Relaxed structures from a DFT study of these cases, among others:
- tricarbonyl(1,3-cyclohexadiene)ruthenium adsorbed on a full inhibitor layer of butanal (bound by butanal → C4H7O* + ½ H2; 3.8 per nm²) on bare Ru(0001)
- the reaction Ru(chd)(CO)3 → Ru(chd)(CO)2* + CO* (Ru(chd)(CO)3 = tricarbonyl(1,3-cyclohexadiene)ruthenium) at a full inhibitor layer of butanal (bound by butanal → C4H7O* + ½ H2; 3.8 per nm²) on bare Ru(0001)
- the reaction Ru(chd)(CO)3 → C9H7O3Ru* + H* (by C-H scission; Ru(chd)(CO)3 = tricarbonyl(1,3-cyclohexadiene)ruthenium) at a full inhibitor layer of butanal (bound by butanal → C4H7O* + ½ H2; 3.8 per nm²) on bare Ru(0001)
- the reaction [C4H7O]* + Ru(chd)(CO)3 → [C4H7O]Ru(chd)(CO)2* + CO (Ru(chd)(CO)3 = tricarbonyl(1,3-cyclohexadiene)ruthenium) at a full inhibitor layer of butanal (bound by butanal → C4H7O* + ½ H2; 3.8 per nm²) on bare Ru(0001)
- tricarbonyl(1,3-cyclohexadiene)ruthenium adsorbed on a full inhibitor layer of butanal (bound by butanal → C4H7O* + ½ H2; 3.8 per nm²), less one molecule per cell, on bare Ru(0001)
- the reaction Ru(chd)(CO)3 → C9H7O3Ru* + H* (by C-H scission; Ru(chd)(CO)3 = tricarbonyl(1,3-cyclohexadiene)ruthenium) at a full inhibitor layer of butanal (bound by butanal → C4H7O* + ½ H2; 3.8 per nm²), less one molecule per cell, on bare Ru(0001)
- the reaction Ru(chd)(CO)3 → Ru(chd)(CO)2* + CO* (Ru(chd)(CO)3 = tricarbonyl(1,3-cyclohexadiene)ruthenium) at a full inhibitor layer of butanal (bound by butanal → C4H7O* + ½ H2; 3.8 per nm²), less one molecule per cell, on bare Ru(0001)
- the reaction Ru(chd)(CO)3 → Ru(chd)(CO)3* (between the inhibitors; Ru(chd)(CO)3 = tricarbonyl(1,3-cyclohexadiene)ruthenium) at a full inhibitor layer of butanal (bound by butanal → C4H7O* + ½ H2; 3.8 per nm²), less one molecule per cell, on bare Ru(0001)

They can include metastable forms and reference structures, such as a clean host or a free molecule. Learned potentials proposed many of the starting structures, and made any amorphous part.

A slab (C29H43O8Ru101), relaxed in r2SCAN+rVV10 with the first 50 atoms held:
181
Lattice="13.485 0 0 -6.7425 11.6784 0 0 0 27.5" pbc="T T F"
Ru 0 1.557 6
Ru 2.697 1.557 6
Ru 5.394 1.557 6
Ru 8.091 1.557 6
Ru 10.788 1.557 6
Ru -1.349 3.893 6
Ru 1.348 3.893 6
Ru 4.045 3.893 6
Ru 6.742 3.893 6
Ru 9.439 3.893 6
Ru -2.697 6.229 6
Ru 0 6.229 6
Ru 2.697 6.229 6
Ru 5.394 6.229 6
Ru 8.091 6.229 6
Ru -4.046 8.564 6
Ru -1.349 8.564 6
Ru 1.348 8.564 6
Ru 4.045 8.564 6
Ru 6.742 8.564 6
Ru -5.394 10.9 6
Ru -2.697 10.9 6
Ru 0 10.9 6
Ru 2.697 10.9 6
Ru 5.394 10.9 6
Ru 1.348 0.779 8.126
Ru 4.045 0.779 8.126
Ru 6.742 0.779 8.126
Ru 9.439 0.779 8.126
Ru 12.136 0.779 8.126
Ru 0 3.114 8.126
Ru 2.697 3.114 8.126
Ru 5.394 3.114 8.126
Ru 8.091 3.114 8.126
Ru 10.788 3.114 8.126
Ru -1.349 5.45 8.126
Ru 1.348 5.45 8.126
Ru 4.045 5.45 8.126
Ru 6.742 5.45 8.126
Ru 9.439 5.45 8.126
Ru -2.697 7.786 8.126
Ru 0 7.786 8.126
Ru 2.697 7.786 8.126
Ru 5.394 7.786 8.126
Ru 8.091 7.786 8.126
Ru -4.046 10.121 8.126
Ru -1.349 10.121 8.126
Ru 1.348 10.121 8.126
Ru 4.045 10.121 8.126
Ru 6.742 10.121 8.126
Ru 8.089 1.54 10.24
Ru 2.698 1.567 10.233
Ru 5.399 1.564 10.246
Ru 10.79 1.561 10.249
Ru 4.047 3.883 10.222
Ru 9.45 3.9 10.231
Ru 5.395 6.207 10.228
Ru 8.08 6.215 10.247
Ru -1.352 8.552 10.231
Ru 4.037 8.574 10.228
Ru 6.754 8.559 10.239
Ru -2.694 10.885 10.229
Ru 5.396 10.895 10.241
Ru -0.003 1.563 10.254
Ru -1.33 3.891 10.267
Ru 1.353 3.894 10.258
Ru 6.745 3.886 10.253
Ru -2.731 6.223 10.289
Ru 0.005 6.221 10.252
Ru 2.683 6.231 10.252
Ru -4.047 8.549 10.27
Ru 1.354 8.57 10.264
Ru -5.411 10.892 10.258
Ru -0.005 10.888 10.263
Ru 2.687 10.898 10.25
Ru 3.993 0.727 12.308
Ru 1.35 0.771 12.284
Ru 6.737 0.766 12.287
Ru 9.463 0.766 12.286
Ru 12.164 0.788 12.266
Ru 2.78 3.113 12.284
Ru 8.102 3.092 12.342
Ru 10.843 3.088 12.306
Ru 4.054 5.448 12.271
Ru -1.355 5.455 12.279
Ru 1.338 5.451 12.327
Ru 0.017 7.783 12.285
Ru 2.713 7.791 12.288
Ru 5.335 7.768 12.317
Ru 8.095 7.795 12.324
Ru -4.066 10.115 12.278
Ru -1.337 10.111 12.292
Ru 4.098 10.146 12.272
Ru 6.675 10.128 12.318
Ru 0.025 3.111 12.388
Ru 6.671 5.458 12.354
Ru -2.688 7.757 12.367
Ru 1.399 10.122 12.353
Ru 5.379 3.14 12.502
Ru 9.425 5.406 12.511
C 6.816 2.527 13.855
C 7.823 6.204 13.852
C 9.551 3.771 13.957
O 3.846 2.725 14.149
C -1.336 8.578 14.142
O 5.166 9.904 14.127
C 2.766 0.524 14.176
H 1.785 1.086 14.167
C 4.194 7.65 14.224
H -0.286 8.072 14.15
H 3.175 8.13 14.233
H -4.143 9.97 14.239
O 9.691 0.679 14.336
O -1.331 9.871 14.326
C 3.889 1.388 14.373
O 6.73 1.382 14.373
O 10.552 3.222 14.433
O 1.206 5.298 14.369
H 3.744 5.518 14.398
H -1.099 5.974 14.408
O 7.955 7.312 14.437
C 5.269 8.581 14.369
H 0.719 10.845 14.387
C 1.054 3.998 14.514
C -2.373 7.679 14.537
C -0.197 3.36 14.611
H -1.029 4.041 14.718
Ru 7.798 4.274 14.697
C 1.662 10.365 14.688
H 1.955 3.437 14.78
C -4.045 10.879 14.908
H 4.714 1.042 14.993
H 5.3 6.027 15.038
C 4.257 6.333 14.965
H 6.139 8.283 14.953
C 2.673 11.294 14.968
H 12.254 1.536 15.068
H -2.696 5.639 15.096
C -1.889 6.367 15.084
H -3.219 8.125 15.054
H 0.502 1.459 15.319
H 1.145 8.359 15.344
H -6.172 10.856 15.348
C -0.365 2.106 15.429
H -3.088 10.696 15.4
C 1.522 9.297 15.756
H 3.317 11.101 15.842
C -5.217 10.758 15.872
H 2.522 9.058 16.135
H 7.629 1.83 16.187
H 2.522 6.559 16.247
H 8.964 6.345 16.293
C 3.59 6.361 16.338
C 7.896 2.848 16.436
H -0.4 7.196 16.422
H -5.2 9.78 16.359
H 5.778 3.495 16.512
C 8.637 5.33 16.493
C -1.238 6.499 16.46
C 6.824 3.778 16.567
C 7.234 5.14 16.611
H 6.531 5.963 16.615
H -0.364 9.977 16.584
H -5.163 11.529 16.645
H 9.933 2.375 16.752
H 10.599 4.561 16.82
H 3.711 5.397 16.838
H -0.856 5.537 16.811
C -0.542 2.424 16.915
C 0.649 9.755 16.924
H 4.04 7.135 16.967
H -1.419 3.051 17.08
C 9.166 2.998 17.216
C 9.604 4.459 17.249
H -1.957 6.875 17.193
H 0.33 2.958 17.303
H 1.057 10.667 17.368
H -0.669 1.508 17.498
H 0.596 8.993 17.706
H 9.009 2.604 18.229
H 9.679 4.838 18.277

A slab (C29H43O8Ru101), relaxed in r2SCAN+rVV10 with the first 50 atoms held:
181
Lattice="13.485 0 0 -6.7425 11.6784 0 0 0 27.5" pbc="T T F"
Ru 0 1.557 6
Ru 2.697 1.557 6
Ru 5.394 1.557 6
Ru 8.091 1.557 6
Ru 10.788 1.557 6
Ru -1.349 3.893 6
Ru 1.348 3.893 6
Ru 4.045 3.893 6
Ru 6.742 3.893 6
Ru 9.439 3.893 6
Ru -2.697 6.229 6
Ru 0 6.229 6
Ru 2.697 6.229 6
Ru 5.394 6.229 6
Ru 8.091 6.229 6
Ru -4.046 8.564 6
Ru -1.349 8.564 6
Ru 1.348 8.564 6
Ru 4.045 8.564 6
Ru 6.742 8.564 6
Ru -5.394 10.9 6
Ru -2.697 10.9 6
Ru 0 10.9 6
Ru 2.697 10.9 6
Ru 5.394 10.9 6
Ru 1.348 0.779 8.126
Ru 4.045 0.779 8.126
Ru 6.742 0.779 8.126
Ru 9.439 0.779 8.126
Ru 12.136 0.779 8.126
Ru 0 3.114 8.126
Ru 2.697 3.114 8.126
Ru 5.394 3.114 8.126
Ru 8.091 3.114 8.126
Ru 10.788 3.114 8.126
Ru -1.349 5.45 8.126
Ru 1.348 5.45 8.126
Ru 4.045 5.45 8.126
Ru 6.742 5.45 8.126
Ru 9.439 5.45 8.126
Ru -2.697 7.786 8.126
Ru 0 7.786 8.126
Ru 2.697 7.786 8.126
Ru 5.394 7.786 8.126
Ru 8.091 7.786 8.126
Ru -4.046 10.121 8.126
Ru -1.349 10.121 8.126
Ru 1.348 10.121 8.126
Ru 4.045 10.121 8.126
Ru 6.742 10.121 8.126
Ru 8.094 1.545 10.201
Ru -0.002 1.559 10.239
Ru 2.704 1.556 10.232
Ru 5.393 1.55 10.249
Ru 10.788 1.553 10.244
Ru 6.757 3.888 10.243
Ru 9.434 3.902 10.242
Ru 2.684 6.227 10.25
Ru 5.392 6.218 10.223
Ru 8.09 6.225 10.233
Ru -1.355 8.559 10.236
Ru 4.031 8.565 10.23
Ru 6.749 8.559 10.241
Ru -0.006 10.897 10.244
Ru 2.68 10.896 10.247
Ru 5.396 10.893 10.237
Ru -1.34 3.888 10.259
Ru 1.353 3.888 10.269
Ru 4.046 3.866 10.269
Ru -2.728 6.225 10.272
Ru 0.001 6.223 10.254
Ru -4.039 8.56 10.27
Ru 1.348 8.566 10.265
Ru -5.399 10.885 10.262
Ru -2.691 10.919 10.256
Ru 1.347 0.746 12.279
Ru 6.701 0.81 12.306
Ru 9.433 0.762 12.284
Ru 12.153 0.786 12.259
Ru 0.002 3.102 12.343
Ru 2.715 3.107 12.317
Ru 8.079 3.07 12.32
Ru 10.818 3.085 12.29
Ru 5.464 3.169 12.326
Ru -1.367 5.439 12.271
Ru 1.324 5.445 12.329
Ru 4.057 5.423 12.273
Ru 6.708 5.453 12.307
Ru 0.005 7.773 12.29
Ru 2.706 7.786 12.29
Ru 5.326 7.756 12.314
Ru 8.099 7.816 12.323
Ru -4.054 10.123 12.294
Ru -1.333 10.094 12.309
Ru 4.092 10.141 12.267
Ru 6.669 10.122 12.312
Ru -2.691 7.733 12.373
Ru 1.399 10.111 12.357
Ru 9.404 5.424 12.49
Ru 4.031 0.809 12.614
C 9.446 3.737 13.927
C 7.894 6.318 13.924
C 5.647 0.645 13.951
H 1.411 0.764 14.098
C -1.352 8.39 14.137
O 5.174 9.894 14.117
C 2.536 0.486 14.195
C 4.179 7.648 14.216
H -0.304 7.863 14.151
H 3.164 8.136 14.227
O 9.707 0.636 14.326
O -1.341 9.679 14.315
H -4.1 9.956 14.299
H 0.757 10.809 14.348
O 2.822 2.893 14.353
O 10.476 3.22 14.402
O 1.284 5.293 14.439
H 3.707 5.521 14.387
H -1.234 5.751 14.437
C 5.264 8.569 14.363
H -0.999 3.857 14.476
O 8.015 7.446 14.453
C 3.258 1.67 14.589
C -0.054 3.309 14.555
Ru 7.741 4.443 14.567
C -2.406 7.528 14.551
C 1.689 10.32 14.677
H 12.599 1.359 14.925
C 4.24 6.327 14.945
C 0.926 4.244 15.03
H 5.281 6.014 14.993
H 6.127 8.267 14.956
C -4.087 10.868 14.964
C 2.69 11.254 14.967
O 5.766 0.503 15.126
H -2.835 5.518 15.149
C -1.992 6.202 15.114
H -3.232 8.017 15.063
H 1.138 8.322 15.316
H 3.987 1.574 15.392
C -0.251 2.09 15.446
H -3.099 10.816 15.427
H 7.294 10.684 15.474
H 0.712 1.605 15.607
H 7.342 1.792 15.625
C 1.515 9.255 15.742
H 3.324 11.076 15.849
C 7.612 2.748 16.049
H 1.37 4.095 16.026
C -5.214 10.643 15.966
H 5.525 3.47 16.056
H 2.505 9.008 16.142
C 6.572 3.692 16.24
C 3.61 6.35 16.336
H 2.546 6.576 16.28
H 9.612 2.167 16.449
H -0.455 6.968 16.447
H -5.114 9.663 16.437
C 7.023 5.016 16.527
C 8.437 5.183 16.542
C -1.342 6.332 16.491
H -0.387 9.936 16.533
H 6.341 5.85 16.62
H 8.796 6.209 16.552
H 11.636 2.85 16.685
H -5.19 11.406 16.748
C -0.87 2.392 16.807
H 3.726 5.377 16.819
C 8.828 2.747 16.937
H 10.342 4.3 16.916
H -1.047 5.357 16.883
C 0.617 9.711 16.892
H 4.094 7.105 16.962
C 9.308 4.17 17.236
H -2.042 6.784 17.199
H 1.014 10.622 17.347
H 12.491 1.475 17.389
H -0.244 3.071 17.392
H 0.554 8.944 17.669
H 8.574 2.215 17.863
H 9.298 4.376 18.314

A slab (C20H35O5Ru100), relaxed in r2SCAN+rVV10 with the first 50 atoms held:
160
Lattice="13.485 0 0 -6.7425 11.6784 0 0 0 25" pbc="T T F"
Ru 0 1.557 6
Ru 2.697 1.557 6
Ru 5.394 1.557 6
Ru 8.091 1.557 6
Ru 10.788 1.557 6
Ru -1.349 3.893 6
Ru 1.348 3.893 6
Ru 4.045 3.893 6
Ru 6.742 3.893 6
Ru 9.439 3.893 6
Ru -2.697 6.229 6
Ru 0 6.229 6
Ru 2.697 6.229 6
Ru 5.394 6.229 6
Ru 8.091 6.229 6
Ru -4.046 8.564 6
Ru -1.349 8.564 6
Ru 1.348 8.564 6
Ru 4.045 8.564 6
Ru 6.742 8.564 6
Ru -5.394 10.9 6
Ru -2.697 10.9 6
Ru 0 10.9 6
Ru 2.697 10.9 6
Ru 5.394 10.9 6
Ru 1.348 0.779 8.126
Ru 4.045 0.779 8.126
Ru 6.742 0.779 8.126
Ru 9.439 0.779 8.126
Ru 12.136 0.779 8.126
Ru 0 3.114 8.126
Ru 2.697 3.114 8.126
Ru 5.394 3.114 8.126
Ru 8.091 3.114 8.126
Ru 10.788 3.114 8.126
Ru -1.349 5.45 8.126
Ru 1.348 5.45 8.126
Ru 4.045 5.45 8.126
Ru 6.742 5.45 8.126
Ru 9.439 5.45 8.126
Ru -2.697 7.786 8.126
Ru 0 7.786 8.126
Ru 2.697 7.786 8.126
Ru 5.394 7.786 8.126
Ru 8.091 7.786 8.126
Ru -4.046 10.121 8.126
Ru -1.349 10.121 8.126
Ru 1.348 10.121 8.126
Ru 4.045 10.121 8.126
Ru 6.742 10.121 8.126
Ru 10.797 1.547 10.236
Ru 2.695 1.562 10.243
Ru 5.391 1.554 10.245
Ru 8.086 1.564 10.248
Ru 0 6.225 10.23
Ru 8.085 6.232 10.241
Ru -1.354 8.57 10.236
Ru 4.041 8.557 10.231
Ru 6.747 8.554 10.248
Ru -5.401 10.894 10.25
Ru -2.686 10.9 10.238
Ru -0.011 1.547 10.256
Ru -1.359 3.877 10.268
Ru 1.352 3.88 10.255
Ru 4.041 3.89 10.255
Ru 6.731 3.892 10.262
Ru 9.431 3.887 10.251
Ru -2.704 6.235 10.264
Ru 2.698 6.229 10.259
Ru 5.394 6.229 10.255
Ru -4.044 8.561 10.26
Ru 1.36 8.551 10.267
Ru -0.015 10.914 10.259
Ru 2.705 10.883 10.251
Ru 5.368 10.904 10.259
Ru 12.137 0.735 12.298
Ru 1.339 0.752 12.301
Ru 6.76 0.797 12.321
Ru 2.754 3.135 12.312
Ru 5.403 3.149 12.287
Ru 10.72 3.118 12.316
Ru 8.123 3.168 12.311
Ru -1.299 5.438 12.28
Ru 1.284 5.448 12.299
Ru 4.073 5.426 12.281
Ru 6.743 5.463 12.293
Ru 9.408 5.481 12.279
Ru -0.011 7.783 12.278
Ru 5.417 7.827 12.312
Ru 8.082 7.771 12.293
Ru -4.074 10.107 12.284
Ru -1.332 10.112 12.328
Ru 1.345 10.113 12.271
Ru 4.069 10.075 12.349
Ru 6.754 10.133 12.262
Ru 9.394 0.742 12.37
Ru 3.987 0.796 12.387
Ru -0.088 3.058 12.39
Ru 2.685 7.739 12.413
Ru -2.712 7.763 12.388
O 9.288 2.954 14.125
O 0.022 5.315 14.053
O 4.805 8.945 14.095
C 2.703 0.579 14.185
H 1.628 0.991 14.157
H 7.246 1.322 14.23
C 8.228 0.752 14.255
O 3.204 2.932 14.316
H -0.561 7.752 14.337
C -1.503 8.374 14.265
O -1.338 9.686 14.333
H -4.135 10.073 14.315
C 9.35 1.634 14.383
C 0.215 4.015 14.391
C 4.025 7.878 14.359
C 3.585 1.672 14.476
C -0.852 3.106 14.522
H -1.851 3.549 14.537
C -2.725 7.712 14.597
C 2.638 7.929 14.624
H 0.954 10.366 14.61
H 4.575 6.997 14.712
H 1.183 3.792 14.842
H 2.253 8.926 14.803
H -3.501 8.389 14.944
H 12.328 1.016 15.004
H 10.17 1.323 15.033
H -1.918 5.769 14.999
H 9.81 5.836 15.022
C -3.976 10.973 14.966
H 4.435 1.495 15.142
C 1.427 11.21 15.141
H 2.521 5.896 15.291
C -2.764 6.382 15.307
C -0.689 1.915 15.433
H -2.969 10.83 15.36
H 2.449 10.909 15.396
H 0.373 1.679 15.529
H 1.024 6.774 15.454
C 2.103 6.874 15.561
H -6.046 10.902 15.602
C -5.047 10.875 16.046
H 6.311 0.024 16.124
C 0.598 11.461 16.397
H -4.951 9.939 16.601
H 1.784 0.025 16.753
C -1.272 2.202 16.816
H 11.154 2.466 16.752
C -2.734 6.565 16.825
H 7.751 0.614 16.974
C 2.448 7.214 17.012
H 0.572 10.574 17.032
H -1.817 7.075 17.133
H -3.582 7.163 17.169
H 3.529 7.264 17.16
H -0.753 3.042 17.283
H -2.775 5.6 17.334
H 2.031 8.185 17.293
H 12.309 1.333 17.471
H 2.045 6.465 17.696

A slab (C29H43O8Ru101), relaxed in r2SCAN+rVV10 with the first 50 atoms held:
181
Lattice="13.485 0 0 -6.7425 11.6784 0 0 0 27.5" pbc="T T F"
Ru 0 1.557 6
Ru 2.697 1.557 6
Ru 5.394 1.557 6
Ru 8.091 1.557 6
Ru 10.788 1.557 6
Ru -1.349 3.893 6
Ru 1.348 3.893 6
Ru 4.045 3.893 6
Ru 6.742 3.893 6
Ru 9.439 3.893 6
Ru -2.697 6.229 6
Ru 0 6.229 6
Ru 2.697 6.229 6
Ru 5.394 6.229 6
Ru 8.091 6.229 6
Ru -4.046 8.564 6
Ru -1.349 8.564 6
Ru 1.348 8.564 6
Ru 4.045 8.564 6
Ru 6.742 8.564 6
Ru -5.394 10.9 6
Ru -2.697 10.9 6
Ru 0 10.9 6
Ru 2.697 10.9 6
Ru 5.394 10.9 6
Ru 1.348 0.779 8.126
Ru 4.045 0.779 8.126
Ru 6.742 0.779 8.126
Ru 9.439 0.779 8.126
Ru 12.136 0.779 8.126
Ru 0 3.114 8.126
Ru 2.697 3.114 8.126
Ru 5.394 3.114 8.126
Ru 8.091 3.114 8.126
Ru 10.788 3.114 8.126
Ru -1.349 5.45 8.126
Ru 1.348 5.45 8.126
Ru 4.045 5.45 8.126
Ru 6.742 5.45 8.126
Ru 9.439 5.45 8.126
Ru -2.697 7.786 8.126
Ru 0 7.786 8.126
Ru 2.697 7.786 8.126
Ru 5.394 7.786 8.126
Ru 8.091 7.786 8.126
Ru -4.046 10.121 8.126
Ru -1.349 10.121 8.126
Ru 1.348 10.121 8.126
Ru 4.045 10.121 8.126
Ru 6.742 10.121 8.126
Ru -0.01 1.564 10.227
Ru 2.7 1.564 10.243
Ru 8.084 1.561 10.226
Ru 10.796 1.558 10.208
Ru 9.434 3.899 10.247
Ru 0 6.225 10.236
Ru -1.355 8.564 10.231
Ru 4.043 8.556 10.244
Ru -5.406 10.881 10.244
Ru -0.017 10.901 10.24
Ru 2.684 10.89 10.216
Ru 5.39 10.902 10.224
Ru 5.384 1.559 10.275
Ru -1.348 3.888 10.266
Ru 1.365 3.887 10.254
Ru 4.055 3.877 10.274
Ru 6.733 3.896 10.269
Ru -2.704 6.238 10.266
Ru 2.699 6.23 10.274
Ru 5.399 6.211 10.267
Ru 8.062 6.226 10.276
Ru 6.737 8.539 10.252
Ru -4.043 8.568 10.272
Ru 1.341 8.557 10.25
Ru -2.699 10.903 10.251
Ru 12.137 0.79 12.245
Ru 4.092 10.181 12.238
Ru 1.307 0.745 12.258
Ru 9.399 0.731 12.316
Ru 6.76 0.767 12.28
Ru 2.707 3.087 12.34
Ru 8.212 3.078 12.301
Ru 10.751 3.129 12.303
Ru -1.305 5.449 12.287
Ru 4.014 5.43 12.3
Ru 1.296 5.467 12.312
Ru 9.466 5.459 12.281
Ru 0.008 7.783 12.286
Ru 2.684 7.785 12.306
Ru 8.11 7.797 12.31
Ru -4.078 10.118 12.291
Ru -1.328 10.115 12.314
Ru 1.343 10.124 12.256
Ru 6.655 10.13 12.299
Ru 3.976 0.788 12.383
Ru -0.059 3.085 12.377
Ru 5.379 3.114 12.432
Ru -2.684 7.764 12.374
Ru 5.262 7.78 12.436
Ru 6.744 5.513 12.567
H 6.903 3.805 13.188
H 3.116 8.916 14.034
O 5.314 10.133 14.039
C 2.521 0.313 14.11
H 1.405 0.642 14.088
O 0.042 5.369 14.068
C 8.365 0.503 14.212
H 7.314 0.901 14.215
O 9.242 2.814 14.159
C 7.338 6.408 14.218
C -1.394 8.427 14.236
H -4.313 9.788 14.225
O 2.745 2.656 14.349
H -0.419 7.837 14.302
C 3.913 8.166 14.291
O -1.28 9.741 14.329
C 9.401 1.49 14.357
C 0.213 4.067 14.397
O 7.991 7.429 14.444
C 5.194 8.81 14.359
C 3.282 1.458 14.483
C -0.846 3.143 14.5
C 5.384 3.41 14.519
H -1.855 3.57 14.518
H 3.789 4.933 14.566
C -2.586 7.718 14.575
H 1.294 10.051 14.551
H 1.166 3.827 14.861
H -3.378 8.372 14.913
C -4.131 10.697 14.87
H 12.386 1.034 14.954
H 10.259 1.215 14.973
H 10.09 5.778 15.038
H 7.165 2.356 15.088
H 2.708 6.559 15.067
H 5.936 8.455 15.074
C 1.713 10.94 15.068
H 4.114 1.344 15.181
C 4.494 4.347 15.159
H -1.648 5.89 15.194
H -3.117 10.567 15.252
H 2.768 10.719 15.259
C -0.657 1.94 15.395
C -2.575 6.433 15.364
C 3.463 7.271 15.415
H 0.413 1.736 15.487
C 6.284 2.844 15.461
H 7.288 10.68 15.535
Ru 6.535 5.095 15.594
H 4.327 6.71 15.747
C -5.194 10.595 15.961
H -0.126 11.233 16.151
H 1.934 8.523 16.297
C 8.133 4.524 16.39
C 0.938 11.125 16.368
H -5.125 9.637 16.481
C 4.541 4.48 16.565
C 2.883 8.068 16.579
H 11.166 2.43 16.716
C 6.435 6.568 16.734
H -5.059 11.399 16.69
H 5.493 1.35 16.771
C -1.255 2.188 16.779
C 5.857 2.383 16.839
H 8.029 0.342 16.889
C -2.732 6.744 16.854
H 3.564 8.859 16.904
O 9.014 4.054 16.968
H 3.938 5.265 17.009
H 1.058 10.272 17.036
H -3.703 7.206 17.056
H -1.954 7.44 17.181
H -0.759 3.032 17.263
H 12.346 1.31 17.419
C 4.789 3.29 17.445
H 2.693 7.414 17.433
H 6.737 2.341 17.484
H -2.658 5.837 17.454
O 6.369 7.412 17.519
H 3.834 2.755 17.551
H 5.071 3.616 18.447

A slab (C29H43O8Ru101), relaxed in r2SCAN+rVV10 with the first 50 atoms held:
181
Lattice="13.485 0 0 -6.7425 11.6784 0 0 0 27.5" pbc="T T F"
Ru 0 1.557 6
Ru 2.697 1.557 6
Ru 5.394 1.557 6
Ru 8.091 1.557 6
Ru 10.788 1.557 6
Ru -1.349 3.893 6
Ru 1.348 3.893 6
Ru 4.045 3.893 6
Ru 6.742 3.893 6
Ru 9.439 3.893 6
Ru -2.697 6.229 6
Ru 0 6.229 6
Ru 2.697 6.229 6
Ru 5.394 6.229 6
Ru 8.091 6.229 6
Ru -4.046 8.564 6
Ru -1.349 8.564 6
Ru 1.348 8.564 6
Ru 4.045 8.564 6
Ru 6.742 8.564 6
Ru -5.394 10.9 6
Ru -2.697 10.9 6
Ru 0 10.9 6
Ru 2.697 10.9 6
Ru 5.394 10.9 6
Ru 1.348 0.779 8.126
Ru 4.045 0.779 8.126
Ru 6.742 0.779 8.126
Ru 9.439 0.779 8.126
Ru 12.136 0.779 8.126
Ru 0 3.114 8.126
Ru 2.697 3.114 8.126
Ru 5.394 3.114 8.126
Ru 8.091 3.114 8.126
Ru 10.788 3.114 8.126
Ru -1.349 5.45 8.126
Ru 1.348 5.45 8.126
Ru 4.045 5.45 8.126
Ru 6.742 5.45 8.126
Ru 9.439 5.45 8.126
Ru -2.697 7.786 8.126
Ru 0 7.786 8.126
Ru 2.697 7.786 8.126
Ru 5.394 7.786 8.126
Ru 8.091 7.786 8.126
Ru -4.046 10.121 8.126
Ru -1.349 10.121 8.126
Ru 1.348 10.121 8.126
Ru 4.045 10.121 8.126
Ru 6.742 10.121 8.126
Ru 8.084 1.527 10.237
Ru 2.699 1.557 10.233
Ru 10.775 1.558 10.225
Ru -1.36 3.89 10.242
Ru 1.357 3.894 10.231
Ru 6.723 3.892 10.203
Ru 9.444 3.897 10.239
Ru 0.001 6.244 10.247
Ru 5.392 6.211 10.233
Ru 6.75 8.545 10.244
Ru -1.349 8.56 10.245
Ru 4.032 8.561 10.234
Ru 5.396 10.886 10.227
Ru 0.005 1.555 10.251
Ru 5.389 1.577 10.276
Ru 4.056 3.888 10.257
Ru -2.708 6.24 10.289
Ru 2.693 6.237 10.257
Ru 8.081 6.221 10.256
Ru -4.046 8.562 10.274
Ru 1.34 8.563 10.269
Ru -5.402 10.896 10.261
Ru -2.7 10.895 10.268
Ru -0.007 10.9 10.266
Ru 2.681 10.906 10.264
Ru 8.111 3.099 12.224
Ru 1.317 0.722 12.348
Ru 4.031 0.778 12.305
Ru 6.734 0.777 12.313
Ru 12.136 0.766 12.263
Ru 2.678 3.087 12.299
Ru 10.798 3.106 12.309
Ru 0.017 3.16 12.262
Ru -1.334 5.428 12.283
Ru 1.307 5.44 12.292
Ru 4.027 5.425 12.284
Ru 9.46 5.409 12.331
Ru 5.317 7.738 12.34
Ru 0.018 7.793 12.328
Ru 2.693 7.791 12.317
Ru 8.098 7.767 12.325
Ru -4.07 10.105 12.289
Ru -1.331 10.126 12.326
Ru 1.354 10.127 12.293
Ru 4.087 10.126 12.263
Ru 6.679 10.095 12.297
Ru 9.441 0.749 12.401
Ru 6.692 5.427 12.357
Ru -2.689 7.785 12.371
Ru 5.437 3.121 12.49
H 8.637 3.178 13.826
O 0.155 4.648 13.915
C 7.751 5.971 13.978
O 5.359 9.907 14.07
H 11.796 0.722 14.225
C 2.436 1.399 14.203
H 7.291 1.369 14.248
C 10.84 1.358 14.189
H 3.212 8.377 14.231
H 3.487 0.968 14.297
O 2.333 2.709 14.256
O 10.999 2.666 14.292
C 4.167 7.777 14.253
H -0.436 8.01 14.336
C -1.427 8.582 14.277
O 8.019 7.095 14.435
C 5.347 8.58 14.35
O -1.351 9.885 14.37
C 1.383 0.502 14.542
C 5.588 2.689 14.532
C 9.637 0.717 14.614
H 3.458 5.771 14.571
C -2.599 7.824 14.567
H -4.022 10.521 14.655
Ru 7.426 4.113 14.769
H -5.732 10.069 14.76
H -3.432 8.435 14.912
H 0.507 0.981 14.979
H 8.956 1.458 15.019
C 6.58 1.809 14.969
H -3.262 5.823 14.986
H -1.524 6.03 15.001
H 6.172 8.225 14.969
H 3.549 10.386 14.981
C 4.063 6.535 15.098
C -5.003 10.819 15.08
C 0.504 4.563 15.228
H 5.058 6.11 15.209
C -2.464 6.509 15.285
H 1.843 10.663 15.281
H 4.017 3.933 15.438
H 1.501 4.94 15.446
C 2.844 11.103 15.388
C 4.588 3.025 15.556
H -1.256 3.669 15.909
C 8.819 3.804 15.974
H 4.635 0.112 16.154
H 7.041 0.16 16.247
C -0.278 4.056 16.18
C 6.526 1.119 16.317
C 6.616 4.883 16.283
H 2.415 7.208 16.34
C 3.427 6.811 16.457
C 4.323 2.196 16.578
C -4.911 10.781 16.607
C 5.082 0.917 16.756
O 9.611 3.62 16.788
C -2.508 6.708 16.8
C 3.172 11.335 16.865
H 10.943 0.012 16.97
H 4.021 7.543 17.01
H -4.579 9.799 16.952
H -5.892 10.98 17.044
H -4.216 11.533 16.983
H 7.056 1.716 17.067
H 3.373 5.9 17.056
H -3.465 7.143 17.102
H -1.71 7.38 17.127
H 9.259 0.406 17.312
H 3.53 2.448 17.277
O 6.265 5.326 17.284
H -2.39 5.756 17.318
H 1.017 1.93 17.374
H 3.073 10.409 17.436
C 0.176 3.915 17.595
H 1.144 4.41 17.725
H 5.044 0.579 17.794
H -0.675 1.936 17.874
C 0.286 2.443 18.001
H -0.528 4.417 18.269
H 0.588 2.336 19.045
